Relaxed point defects in HfO2 (Pca21)

Each is one defect in a periodic cell, named by the atoms that it adds and removes. Nearby atoms may have rearranged, and its site needn't be the most stable one. Unless it was free, the lattice is the bulk crystal's, which may come from another functional.

One interstitial Ni atom (Hf24NiO48), relaxed in r2SCAN with the lattice free:
73
Lattice="-10.5359 -5.053 -0.0065 -5.2686 -10.1111 -5.1041 -5.2787 -10.0775 5.0474" pbc="T T T"
Ni -12.726 -13.765 -4.996
O -11.743 -14.966 -3.888
O -14.481 -15.498 -3.8
O -9.121 -10.307 -3.828
O -6.511 -9.913 -3.837
O -9.817 -12.987 -3.28
O -7.201 -12.294 -3.288
O -4.603 -7.959 -3.265
O -12.488 -12.165 -3.099
Hf -15.991 -16.361 -2.571
Hf -10.705 -16.355 -2.561
Hf -13.395 -13.981 -2.564
Hf -8.059 -13.982 -2.553
Hf -8.077 -8.934 -2.562
Hf -10.696 -11.28 -2.546
O -17.213 -20.017 -1.306
O -14.6 -15.349 -1.302
O -9.334 -15.311 -1.305
O -11.955 -14.968 -1.339
O -9.309 -10.3 -1.281
O -11.921 -9.888 -1.273
O -6.693 -9.924 -1.3
O -4.007 -5.274 -1.283
O -19.247 -22.929 -0.93
O -13.879 -18.035 -0.766
O -11.258 -17.342 -0.769
O -5.996 -7.252 -0.752
O -16.516 -17.337 -0.732
O -13.885 -12.988 -0.718
O -8.594 -12.982 -0.73
O -11.209 -12.26 -0.71
O -8.628 -7.938 -0.741
O -11.224 -7.221 -0.706
O -3.291 -2.872 -0.729
Hf -12.991 -21.347 -0.052
Hf -15.621 -19.019 -0.05
Hf -13.003 -16.336 -0.066
Hf -18.279 -21.293 0.005
Hf -10.353 -19.044 -0.031
Hf -10.375 -13.967 -0.035
Hf -12.974 -11.302 -0.035
Hf -7.737 -11.278 -0.021
Hf -10.372 -8.938 -0.004
Hf -5.118 -8.934 -0.04
Hf -7.756 -6.273 -0.005
Hf -4.94 -3.883 0.007
O -17.035 -19.962 1.222
O -14.409 -15.363 1.211
O -9.149 -15.326 1.237
O -11.773 -14.965 1.185
O -6.497 -9.907 1.241
O -9.125 -10.311 1.251
O -11.755 -9.926 1.264
O -3.818 -5.253 1.273
O -15.112 -18.021 1.778
O -12.484 -17.318 1.764
O -9.834 -12.984 1.815
O -12.449 -12.304 1.78
O -7.206 -12.261 1.812
O -9.855 -7.976 1.842
O -4.584 -7.921 1.761
O -7.198 -7.231 1.81
Hf -13.373 -13.997 2.419
Hf -15.986 -16.33 2.505
Hf -10.733 -16.321 2.492
Hf -8.062 -13.964 2.5
Hf -10.713 -11.291 2.523
Hf -8.084 -8.931 2.516
O -14.597 -15.311 3.749
O -11.943 -14.999 3.684
O -9.315 -10.299 3.788
O -6.683 -9.895 3.781
O -11.24 -12.269 4.379
